Relaxed point defects in MgAl6O10 (Cm)

Each is one defect in a periodic cell, named by the atoms that it adds and removes. Nearby atoms may have rearranged, and its site needn't be the most stable one. Unless it was free, the lattice is the bulk crystal's, which may come from another functional.

Mg in place of one O atom (Al72Mg13O119, charge -2), loosely relaxed in r2SCAN:
204
Lattice="9.7719 0 0.0044 4.886 8.5015 0.0022 -3.3995 0 22.871" pbc="T T T"
Mg 4.888 2.832 0.019
Mg 9.774 5.664 0.02
Mg 4.889 8.499 0.014
O 3.993 1.267 0.71
O 8.878 1.559 0.717
O 6.686 2.831 0.715
O 8.882 4.098 0.715
O 3.995 4.399 0.712
O 11.572 5.666 0.717
O 3.993 6.938 0.716
O 8.879 7.229 0.712
O 6.686 8.499 0.713
O 1.637 2.832 0.809
O 6.523 5.664 0.811
O 11.402 8.499 0.816
Al 2.45 1.413 1.785
Al 7.328 1.415 1.79
Al 9.778 2.83 1.791
Al 2.449 4.248 1.785
Al 7.334 4.247 1.788
Al 4.891 5.666 1.789
Al 7.335 7.083 1.788
Al 12.214 7.081 1.792
Al 9.77 8.499 1.79
O 8.144 2.829 2.789
O 3.257 5.666 2.787
O 8.144 8.498 2.792
O 5.78 1.263 2.911
O 0.908 1.566 2.901
O 3.094 2.831 2.902
O 10.682 4.09 2.912
O 5.794 4.403 2.911
O 7.979 5.664 2.905
O 5.794 6.929 2.905
O 10.667 7.233 2.912
O 12.841 8.499 2.915
Mg 4.881 8.498 3.521
Mg 4.893 2.838 3.563
Mg 9.78 5.656 3.558
Al 1.645 2.823 4.115
Al 6.53 5.67 4.117
Al 11.379 8.498 4.124
Mg 8.126 2.831 4.717
Mg 3.241 5.659 4.715
Mg 8.142 8.497 4.732
O 9.947 2.812 5.347
O 5.061 5.68 5.348
O 7.202 1.263 5.372
O 2.352 1.565 5.35
O 2.369 4.067 5.364
O 7.251 4.423 5.365
O 7.241 6.926 5.353
O 12.091 7.229 5.373
O 9.946 8.493 5.374
O 4.917 2.861 5.509
O 9.808 5.623 5.501
O 4.795 8.497 5.453
Al 0.794 1.409 6.421
Al 5.685 7.088 6.425
Al 12.976 8.497 6.435
Al 5.668 1.412 6.479
Al 3.271 2.79 6.501
Al 10.604 4.206 6.453
Al 5.717 4.285 6.452
Al 8.161 5.696 6.498
Al 10.561 7.07 6.476
O 1.289 0.001 7.448
O 8.9 1.345 7.541
O 1.621 2.807 7.47
O 4.133 4.211 7.517
O 9.015 4.276 7.515
O 6.509 5.689 7.47
O 4.019 7.15 7.543
O 11.387 8.497 7.513
O 4.209 1.594 7.561
O 6.482 2.888 7.569
O 11.377 5.6 7.57
O 9.116 6.868 7.556
Al 8.175 2.867 8.28
Al 3.292 5.627 8.28
Al -0.073 0.001 8.763
Al 3.008 0.021 8.881
Al 5.064 2.963 8.873
Al 9.941 5.554 8.867
Al 6.356 0 9.328
Al 1.759 2.494 9.339
Al 6.652 6.024 9.332
O 5.615 1.498 9.827
O 10.511 4.044 9.794
O 5.633 4.473 9.789
O 10.496 7.011 9.833
O 8.056 0.001 9.919
O 0.418 1.337 9.921
O 3.488 3.032 9.893
O 8.37 5.492 9.905
O 5.318 7.176 9.93
O 8.145 2.827 10.008
O 3.266 5.686 10.008
Mg 1.605 0.016 10.954
Al 4.113 1.42 10.959
Al 8.732 1.431 11.029
Al 8.974 4.199 11.021
Al 4.091 4.313 11.02
Al 3.853 7.08 11.029
Al 8.997 7.092 10.964
O -0.179 0.004 12.109
O 4.698 2.827 12.118
O 9.586 5.68 12.123
O 2.416 1.372 12.244
O -0.17 2.827 12.183
O 2.527 4.257 12.238
O 7.412 4.252 12.241
O 4.719 5.684 12.187
O 7.312 7.139 12.226
O 4.794 0.002 12.304
O 7.38 1.421 12.271
O 2.498 7.088 12.269
Al 1.58 2.871 12.702
Al 6.471 5.643 12.701
Al 6.495 0.002 12.781
Al 7.953 2.855 13.246
Al 3.068 5.654 13.244
Al 3.159 0.005 13.271
Al -0.138 0.004 13.881
Al 4.746 2.84 13.859
Al 9.632 5.668 13.863
O 1.63 0 14.461
O 3.899 1.305 14.492
O -0.984 1.539 14.489
O 1.516 2.846 14.54
O 6.502 2.838 14.466
O 8.79 4.13 14.494
O 3.905 4.378 14.491
O 1.617 5.67 14.465
O 6.403 5.664 14.539
O 3.902 6.969 14.491
O 8.783 7.203 14.492
O 6.422 0.003 14.596
Al -0.082 2.839 15.646
Al 4.804 5.669 15.647
Al 4.811 0.004 15.677
Al 7.208 1.392 15.677
Al 2.313 1.452 15.652
Al 2.313 4.225 15.656
Al 7.2 4.283 15.658
Al 2.322 7.116 15.676
Al 7.199 7.056 15.654
O -1.735 0.003 16.534
O 0.705 1.423 16.515
O 5.591 1.423 16.533
O 3.14 2.838 16.517
O 0.703 4.249 16.523
O 5.59 4.259 16.523
O 8.026 5.67 16.518
O 5.592 7.084 16.518
O 10.476 7.086 16.535
O 3.136 0.003 16.619
O 8.021 2.838 16.625
O 3.135 5.669 16.624
Al -0.101 0.003 17.175
Al 4.772 2.843 17.175
Al 9.657 5.666 17.178
Al 3.128 0.001 18.473
Al 8.015 2.835 18.477
Al 3.129 5.668 18.475
O -0.122 0.001 18.951
O 4.758 2.837 18.953
O 9.644 5.667 18.956
O 4.762 0 19.06
O 2.312 1.421 19.057
O 7.199 1.415 19.06
O -0.123 2.834 19.06
O 2.312 4.248 19.059
O 7.198 4.255 19.061
O 4.763 5.668 19.062
O 2.312 7.088 19.058
O 7.199 7.081 19.059
Al -1.786 0 19.976
Al 0.7 1.441 19.984
Al 5.584 1.393 19.984
Al 3.099 2.834 19.981
Al 0.698 4.227 19.984
Al 5.584 4.275 19.987
Al 7.985 5.668 19.983
Al 5.585 7.061 19.985
Al 10.47 7.109 19.987
O 6.383 0 20.977
O 1.498 2.834 20.977
O 6.384 5.668 20.979
O 1.3 0 21.131
O -0.846 1.241 21.129
O 4.039 1.591 21.132
O 6.185 2.833 21.134
O 4.04 4.076 21.134
O 8.925 4.425 21.135
O 1.299 5.669 21.132
O 8.926 6.91 21.135
O 4.039 7.259 21.13
Mg 3.128 0 21.708
Mg 8.015 2.833 21.708
Mg 3.129 5.668 21.706
Al 4.752 2.831 22.32
Al 9.638 5.668 22.323
Al 4.752 8.5 22.318

Mg in place of one O atom (Al72Mg13O119, charge +3, atomic moments summing to 0.4 μB), loosely relaxed in r2SCAN:
204
Lattice="9.7719 0 0.0044 4.886 8.5015 0.0022 -3.3995 0 22.871" pbc="T T T"
O 1.8 0.001 0.717
O 4.004 1.277 0.716
O 8.89 1.558 0.72
O 6.686 2.834 0.718
O 8.89 4.111 0.719
O 4.004 4.392 0.717
O 11.572 5.668 0.72
O 4.004 6.945 0.718
O 8.889 7.226 0.718
O 6.528 0.001 0.833
O 1.643 2.835 0.832
O 6.528 5.669 0.834
Al 4.89 0.001 1.76
Al 2.456 1.413 1.761
Al 7.341 1.423 1.763
Al 9.776 2.835 1.764
Al 7.342 4.246 1.762
Al 2.456 4.257 1.76
Al 4.891 5.668 1.762
Al 7.342 7.09 1.763
Al 12.227 7.08 1.765
O 3.265 0.001 2.774
O 8.15 2.834 2.778
O 3.265 5.669 2.776
O 7.972 0.001 2.947
O 5.795 1.262 2.943
O 0.911 1.576 2.943
O 3.089 2.836 2.944
O 10.683 4.096 2.946
O 5.797 4.406 2.943
O 7.975 5.667 2.946
O 5.797 6.927 2.946
O 10.681 7.241 2.945
Mg 0.011 0.001 3.492
Mg 4.897 2.835 3.503
Mg 9.783 5.668 3.505
Al 6.515 0.001 4.071
Al 1.634 2.838 4.072
Al 6.52 5.664 4.074
Mg 3.253 0 4.65
Mg 8.137 2.836 4.656
Mg 3.251 5.666 4.653
O 5.052 0 5.42
O 7.24 1.27 5.42
O 2.358 1.569 5.415
O 9.935 2.838 5.422
O 2.353 4.106 5.423
O 7.239 4.397 5.424
O 5.049 5.664 5.419
O 7.244 6.933 5.417
O 12.126 7.233 5.422
O 0.001 0 5.535
O 4.895 2.836 5.545
O 9.781 5.666 5.547
Al 8.124 0 6.423
Al 0.814 1.435 6.416
Al 5.701 1.409 6.431
Al 3.244 2.84 6.435
Al 10.584 4.24 6.441
Al 5.698 4.262 6.439
Al 8.131 5.662 6.438
Al 5.7 7.067 6.418
Al 10.587 7.094 6.434
O 1.523 0.001 7.574
O 6.507 0 7.567
O 8.993 1.324 7.581
O 4.106 1.513 7.568
O 1.623 2.833 7.565
O 6.425 2.826 7.621
O 4.101 4.155 7.579
O 8.987 4.348 7.581
O 6.509 5.669 7.567
O 11.311 5.677 7.623
O 8.992 6.99 7.57
O 4.107 7.178 7.578
Al 3.269 0.001 8.133
Al 8.161 2.841 8.22
Al 3.276 5.661 8.218
Al -0.009 0 8.76
Al 4.937 2.847 8.847
Al 9.823 5.655 8.849
Al 6.415 0 9.375
Al 1.574 2.854 9.382
Al 6.46 5.648 9.384
O 8.178 0 9.897
O 0.704 1.339 9.859
O 5.428 1.383 9.857
O 3.33 2.822 9.944
O 5.521 4.242 9.854
O 10.407 4.26 9.857
O 3.357 5.697 9.949
O 8.215 5.68 9.947
O 10.315 7.119 9.86
O 5.591 7.164 9.861
O 8.241 2.806 9.951
Mg 1.551 0 11.069
Al 8.806 1.438 11.056
Al 8.927 4.201 11.073
Al 4.041 4.301 11.071
Al 3.92 7.065 11.054
Al 4.231 1.592 11.222
Al 9.117 6.91 11.224
O -0.146 0 12.077
O 4.76 0 12.108
O 2.553 1.361 12.097
O -0.115 2.783 12.108
O 4.771 5.719 12.11
O 7.439 7.141 12.099
O 7.373 1.421 12.19
O 4.754 2.933 12.213
O 7.422 4.237 12.179
O 2.536 4.265 12.176
O 9.64 5.569 12.215
O 2.487 7.081 12.187
Al 1.62 2.868 12.719
Al 6.506 5.635 12.721
Al 6.524 0 12.777
Al 3.168 0 13.328
Al 7.939 2.832 13.27
Al 3.053 5.67 13.268
Al -0.145 0.001 13.93
Al 4.762 2.882 13.998
Al 9.648 5.62 14
O 1.636 0.001 14.36
O 3.912 1.301 14.424
O -0.997 1.533 14.426
O 6.516 2.836 14.447
O 1.631 5.667 14.445
O 3.889 6.969 14.428
O 8.798 7.202 14.427
O 6.397 0.001 14.545
O 1.54 2.826 14.498
O 8.782 4.088 14.457
O 3.897 4.415 14.455
O 6.426 5.677 14.5
Al 4.818 0.001 15.704
Al 7.209 1.392 15.696
Al 2.322 1.456 15.675
Al -0.087 2.825 15.656
Al 2.328 4.235 15.684
Al 7.213 4.268 15.686
Al 4.799 5.678 15.658
Al 7.208 7.047 15.678
Al 2.323 7.111 15.694
O -1.72 0.001 16.479
O 0.701 1.398 16.453
O 5.581 1.437 16.489
O 3.178 2.839 16.46
O 5.584 4.247 16.466
O 0.698 4.256 16.464
O 8.064 5.664 16.462
O 5.586 7.106 16.455
O 10.467 7.066 16.492
O 3.137 0.001 16.573
O 8.03 2.827 16.605
O 3.144 5.676 16.603
Al -0.104 0.001 17.191
Al 4.784 2.847 17.204
Al 9.67 5.656 17.206
Al 3.135 0.001 18.495
Al 8.023 2.833 18.503
Al 3.137 5.67 18.5
O -0.118 0.001 18.941
O 4.779 0.001 19.023
O 2.315 1.432 19.015
O 7.2 1.406 19.028
O -0.104 2.834 19.025
O 4.766 2.839 18.951
O 2.314 4.24 19.021
O 7.2 4.263 19.024
O 4.782 5.669 19.028
O 9.652 5.664 18.953
O 2.314 7.097 19.026
O 7.201 7.072 19.017
Al -1.784 0.001 19.97
Al 0.709 1.444 19.973
Al 5.593 1.391 19.978
Al 3.103 2.835 19.971
Al 0.708 4.223 19.978
Al 5.594 4.28 19.98
Al 7.989 5.668 19.973
Al 5.595 7.059 19.975
Al 10.479 7.113 19.98
O 6.388 0.001 20.959
O 1.506 2.833 20.955
O 6.392 5.67 20.957
O 1.312 0.001 21.117
O -0.84 1.246 21.117
O 4.044 1.589 21.119
O 6.196 2.836 21.123
O 4.044 4.082 21.122
O 8.929 4.421 21.124
O 1.31 5.668 21.121
O 8.93 6.914 21.122
O 4.045 7.257 21.119
Mg 3.137 0.001 21.708
Mg 8.022 2.833 21.711
Mg 3.136 5.67 21.709
Al -0.127 0.001 22.292
Al 4.758 2.835 22.295
Al 9.644 5.668 22.298
Mg -3.39 0.001 22.857
Mg 1.496 2.835 22.859
Mg 6.382 5.668 22.861

Mg in place of one O atom (Al72Mg13O119, charge +1, atomic moments summing to 0.4 μB), loosely relaxed in r2SCAN:
204
Lattice="9.7719 0 0.0044 4.886 8.5015 0.0022 -3.3995 0 22.871" pbc="T T T"
O 1.8 0.005 0.718
O 4 1.279 0.717
O 8.885 1.564 0.722
O 6.686 2.84 0.719
O 8.886 4.112 0.719
O 4.002 4.399 0.719
O 11.573 5.673 0.72
O 4 6.948 0.719
O 8.886 7.233 0.72
O 6.524 0.005 0.827
O 1.64 2.84 0.824
O 6.526 5.674 0.828
Al 4.888 0.005 1.774
Al 2.453 1.419 1.773
Al 7.335 1.426 1.776
Al 9.776 2.84 1.776
Al 2.452 4.26 1.772
Al 7.339 4.254 1.775
Al 4.891 5.674 1.776
Al 7.339 7.094 1.778
Al 12.222 7.087 1.777
O 3.262 0.006 2.788
O 8.147 2.84 2.785
O 3.262 5.674 2.784
O 7.966 0.005 2.938
O 5.79 1.269 2.931
O 0.908 1.58 2.929
O 3.088 2.841 2.93
O 10.679 4.104 2.937
O 5.797 4.414 2.937
O 7.977 5.673 2.936
O 5.795 6.935 2.935
O 10.675 7.244 2.934
Mg 0.005 0.008 3.512
Mg 4.895 2.843 3.525
Mg 9.781 5.675 3.542
Al 6.505 0.004 4.094
Al 1.634 2.841 4.091
Al 6.524 5.676 4.098
Mg 3.252 0.007 4.691
Mg 8.13 2.852 4.68
Mg 3.245 5.679 4.679
O 5.057 0.016 5.394
O 7.231 1.278 5.399
O 2.354 1.579 5.39
O 9.937 2.837 5.393
O 2.354 4.105 5.394
O 7.245 4.426 5.414
O 5.052 5.68 5.401
O 7.233 6.939 5.395
O 12.102 7.242 5.409
O -0.025 0.006 5.512
O 4.904 2.861 5.524
O 9.774 5.683 5.55
Al 8.109 0.006 6.426
Al 0.818 1.425 6.429
Al 5.693 1.422 6.441
Al 10.582 4.244 6.439
Al 5.704 4.278 6.445
Al 5.696 7.086 6.429
Al 3.252 2.834 6.452
Al 8.133 5.713 6.482
Al 10.548 7.12 6.474
O 6.513 0.01 7.546
O 4.17 1.558 7.547
O 1.611 2.848 7.506
O 6.336 8.474 7.547
O 8.969 1.334 7.564
O 6.449 2.858 7.599
O 4.109 4.181 7.559
O 8.991 4.346 7.562
O 6.503 5.68 7.552
O 11.32 5.668 7.601
O 8.987 7.024 7.601
O 4.071 7.171 7.565
Al 8.171 2.854 8.24
Al 3.267 5.653 8.238
Al 3.194 0.158 8.475
Al 4.855 8.491 8.759
Al 4.971 2.851 8.851
Al 9.868 5.614 8.861
Al 1.65 2.687 9.338
Al 6.483 5.661 9.372
Al 11.302 8.475 9.362
O 5.491 1.387 9.84
O 10.445 4.148 9.808
O 5.555 4.258 9.846
O 0.561 1.326 9.896
O 8.233 5.606 9.911
O 10.428 7.042 9.852
O 5.562 7.14 9.854
O 13.045 8.475 9.899
O 8.197 2.811 9.968
O 3.393 2.902 9.961
O 3.366 5.687 9.964
Al 8.807 1.429 11.038
Al 8.94 4.21 11.043
Al 3.94 7.059 11.046
Mg 6.537 8.498 10.962
Al 4.158 1.496 11.114
Al 4.054 4.275 11.063
Al 9.018 7.022 11.071
O 2.512 1.365 12.134
O -0.131 2.802 12.132
O 9.599 5.645 12.132
O 4.764 5.688 12.135
O 4.773 8.486 12.072
O 4.772 0.002 12.159
O 7.399 1.404 12.21
O 4.732 2.856 12.169
O 7.423 4.235 12.194
O 2.536 4.259 12.2
O 2.52 7.081 12.211
O 7.375 7.122 12.174
Al 1.613 2.859 12.706
Al 6.502 5.629 12.724
Al 11.4 8.492 12.757
Al 7.957 2.831 13.247
Al 3.07 5.66 13.252
Al 8.045 8.489 13.306
Al 4.763 2.851 13.931
Al 9.646 5.639 13.899
Al 4.753 8.494 13.89
O 3.909 1.289 14.445
O -0.981 1.528 14.44
O 6.52 2.829 14.443
O 1.626 5.662 14.435
O 3.905 6.96 14.446
O 8.8 7.196 14.448
O 6.525 8.5 14.404
O 1.539 2.824 14.506
O 8.797 4.105 14.456
O 3.909 4.389 14.462
O 6.423 5.662 14.521
O 11.296 8.495 14.548
Al -0.077 2.825 15.643
Al 2.324 1.444 15.661
Al 7.214 1.385 15.675
Al 2.328 4.222 15.664
Al 7.216 4.269 15.67
Al 4.809 5.667 15.653
Al 7.212 7.043 15.67
Al 2.327 7.107 15.674
Al 9.706 8.494 15.687
O 0.708 1.404 16.475
O 5.592 1.423 16.496
O 3.168 2.83 16.477
O 0.709 4.245 16.481
O 5.594 4.243 16.487
O 8.054 5.659 16.485
O 5.594 7.09 16.48
O 10.48 7.069 16.503
O 3.163 8.497 16.492
O 8.033 2.826 16.603
O 3.145 5.667 16.603
O 8.029 8.496 16.593
Al 4.785 2.836 17.187
Al 9.674 5.653 17.187
Al 4.786 8.499 17.181
Al 3.136 0 18.484
Al 8.024 2.833 18.486
Al 3.138 5.668 18.485
O -0.117 0.001 18.941
O 4.766 2.837 18.948
O 9.654 5.665 18.949
O 4.776 0.002 19.037
O 2.318 1.426 19.032
O 7.202 1.41 19.038
O -0.108 2.835 19.037
O 2.317 4.243 19.034
O 7.204 4.259 19.037
O 4.778 5.669 19.039
O 2.318 7.093 19.037
O 7.203 7.076 19.034
Al -1.781 0.001 19.97
Al 0.708 1.444 19.975
Al 5.593 1.393 19.979
Al 3.105 2.836 19.973
Al 0.708 4.226 19.979
Al 5.594 4.279 19.98
Al 7.991 5.668 19.974
Al 5.594 7.061 19.979
Al 10.479 7.111 19.98
O 6.39 0.001 20.966
O 1.506 2.834 20.963
O 6.392 5.67 20.966
O 1.309 0.002 21.124
O -0.841 1.246 21.122
O 4.045 1.591 21.125
O 6.194 2.836 21.128
O 4.044 4.081 21.125
O 8.931 4.425 21.129
O 1.309 5.669 21.126
O 8.932 6.915 21.126
O 4.046 7.259 21.125
Mg 3.136 0.002 21.706
Mg 8.021 2.836 21.708
Mg 3.136 5.671 21.707
Al -0.128 0.003 22.303
Al 4.757 2.837 22.306
Al 9.644 5.671 22.308
Mg -3.391 0.005 22.867
Mg 1.494 2.839 22.87
Mg 6.38 5.672 22.873

Mg in place of one O atom (Al72Mg13O119, charge -1, atomic moments summing to 0.4 μB), loosely relaxed in r2SCAN:
204
Lattice="9.7719 0 0.0044 4.886 8.5015 0.0022 -3.3995 0 22.871" pbc="T T T"
Mg 4.892 2.832 0.014
Mg 9.779 5.664 0.016
Mg 4.893 8.499 0.012
O 3.999 1.267 0.712
O 8.883 1.559 0.72
O 6.688 2.832 0.72
O 8.886 4.101 0.72
O 4 4.396 0.717
O 11.575 5.665 0.721
O 3.998 6.938 0.719
O 8.884 7.228 0.715
O 6.689 8.498 0.717
O 1.642 2.831 0.817
O 6.527 5.665 0.821
O 11.41 8.499 0.824
Al 2.455 1.411 1.784
Al 7.335 1.417 1.79
Al 9.78 2.829 1.791
Al 2.454 4.248 1.785
Al 7.339 4.247 1.789
Al 4.894 5.666 1.789
Al 7.34 7.084 1.788
Al 12.221 7.08 1.791
Al 9.775 8.499 1.787
O 8.148 2.83 2.794
O 3.263 5.665 2.792
O 8.15 8.498 2.793
O 5.788 1.261 2.921
O 0.913 1.566 2.913
O 3.097 2.829 2.915
O 10.687 4.088 2.925
O 5.798 4.405 2.926
O 7.982 5.665 2.919
O 5.798 6.928 2.919
O 10.675 7.234 2.921
O 12.852 8.499 2.929
Mg 4.891 8.499 3.534
Mg 4.899 2.835 3.56
Mg 9.786 5.657 3.553
Al 1.647 2.821 4.114
Al 6.532 5.671 4.118
Al 11.387 8.498 4.119
Mg 8.134 2.834 4.713
Mg 3.25 5.658 4.71
Mg 8.15 8.495 4.721
O 7.216 1.263 5.387
O 2.361 1.56 5.371
O 9.952 2.81 5.367
O 2.373 4.069 5.38
O 7.253 4.421 5.387
O 5.066 5.679 5.373
O 7.247 6.929 5.374
O 12.105 7.23 5.388
O 9.953 8.494 5.383
O 4.919 2.853 5.523
O 9.809 5.631 5.513
O 4.839 8.497 5.494
Al 0.817 1.409 6.439
Al 5.704 7.085 6.441
Al 12.988 8.497 6.436
Al 5.674 1.405 6.479
Al 3.271 2.796 6.495
Al 10.605 4.209 6.453
Al 5.718 4.28 6.456
Al 8.164 5.694 6.493
Al 10.562 7.077 6.477
O 1.625 2.812 7.489
O 4.136 4.2 7.536
O 9.017 4.287 7.53
O 6.516 5.689 7.501
O 6.25 8.495 7.521
O 11.397 8.496 7.529
O 8.928 1.334 7.552
O 4.189 1.567 7.565
O 6.474 2.873 7.59
O 11.367 5.614 7.585
O 9.09 6.897 7.562
O 4.046 7.158 7.556
Al 8.18 2.859 8.271
Al 3.291 5.632 8.27
Al -0.087 0 8.768
Al 3.044 0.09 8.77
Al 5.042 2.938 8.877
Al 9.924 5.565 8.867
Al 11.249 8.492 9.342
Al 1.744 2.542 9.353
Al 6.613 5.915 9.35
O 5.538 1.449 9.84
O 10.496 4.062 9.803
O 5.622 4.43 9.81
O 10.448 7.03 9.845
O 0.443 1.33 9.91
O 3.474 3.045 9.915
O 8.337 5.489 9.905
O 5.386 7.177 9.909
O 12.959 8.494 9.917
O 8.149 2.812 9.999
O 3.293 5.705 9.997
Mg 1.609 0.023 10.948
Al 8.745 1.429 11.034
Al 4.066 1.487 10.998
Al 8.962 4.191 11.026
Al 4.083 4.326 11.036
Al 8.957 7.045 10.976
Al 3.879 7.084 11.036
O -0.165 0.005 12.097
O 4.7 2.847 12.131
O 9.578 5.672 12.122
O 4.747 0.009 12.203
O 2.443 1.383 12.207
O -0.168 2.817 12.17
O 7.408 4.248 12.228
O 2.524 4.268 12.228
O 4.725 5.7 12.175
O 2.494 7.095 12.25
O 7.322 7.135 12.2
O 7.372 1.416 12.252
Al 6.466 0.003 12.749
Al 1.582 2.878 12.703
Al 6.474 5.64 12.71
Al 7.942 2.848 13.247
Al 3.057 5.665 13.247
Al 3.15 0.003 13.275
Al -0.152 0.004 13.882
Al 4.742 2.85 13.876
Al 9.626 5.661 13.869
O 1.624 0.003 14.435
O 3.895 1.302 14.469
O -0.996 1.54 14.472
O 1.514 2.843 14.529
O 6.497 2.84 14.459
O 8.784 4.126 14.483
O 3.898 4.386 14.482
O 1.608 5.67 14.455
O 6.401 5.667 14.533
O 3.891 6.97 14.476
O 8.78 7.207 14.468
O 6.397 0.003 14.565
Al -0.092 2.838 15.645
Al 4.794 5.671 15.649
Al 4.804 0.004 15.674
Al 7.199 1.393 15.67
Al 2.308 1.453 15.652
Al 2.311 4.227 15.659
Al 7.198 4.282 15.663
Al 2.312 7.115 15.669
Al 7.194 7.056 15.655
O -1.744 0.004 16.513
O 0.697 1.419 16.499
O 5.582 1.424 16.518
O 3.141 2.836 16.502
O 0.698 4.249 16.51
O 5.583 4.258 16.513
O 8.027 5.673 16.505
O 5.583 7.089 16.503
O 10.467 7.085 16.521
O 3.13 0.003 16.606
O 8.016 2.837 16.62
O 3.129 5.671 16.618
Al -0.113 0.004 17.174
Al 4.769 2.842 17.179
Al 9.655 5.665 17.18
Al 3.127 0 18.476
Al 8.014 2.834 18.481
Al 3.128 5.668 18.479
O -0.125 0 18.946
O 2.311 1.423 19.049
O 4.758 2.836 18.951
O 9.644 5.666 18.953
O 4.763 0 19.053
O 7.197 1.412 19.054
O -0.121 2.833 19.054
O 2.312 4.246 19.052
O 7.197 4.256 19.055
O 4.765 5.668 19.056
O 2.311 7.09 19.052
O 7.198 7.079 19.051
Al -1.787 0 19.976
Al 0.7 1.441 19.982
Al 5.584 1.392 19.984
Al 3.099 2.834 19.98
Al 0.699 4.226 19.983
Al 5.585 4.275 19.986
Al 7.985 5.667 19.982
Al 5.586 7.06 19.983
Al 10.47 7.109 19.986
O 6.383 0 20.974
O 1.498 2.833 20.973
O 6.384 5.668 20.975
O 1.302 -0.001 21.128
O -0.846 1.241 21.128
O 4.04 1.59 21.131
O 6.187 2.833 21.133
O 4.04 4.076 21.133
O 8.926 4.424 21.135
O 1.301 5.668 21.131
O 8.926 6.91 21.134
O 4.04 7.258 21.129
Mg 3.13 -0.001 21.71
Mg 8.017 2.832 21.711
Mg 3.13 5.668 21.71
Al 4.754 2.832 22.319
Al 9.641 5.667 22.321
Al 4.754 8.499 22.316
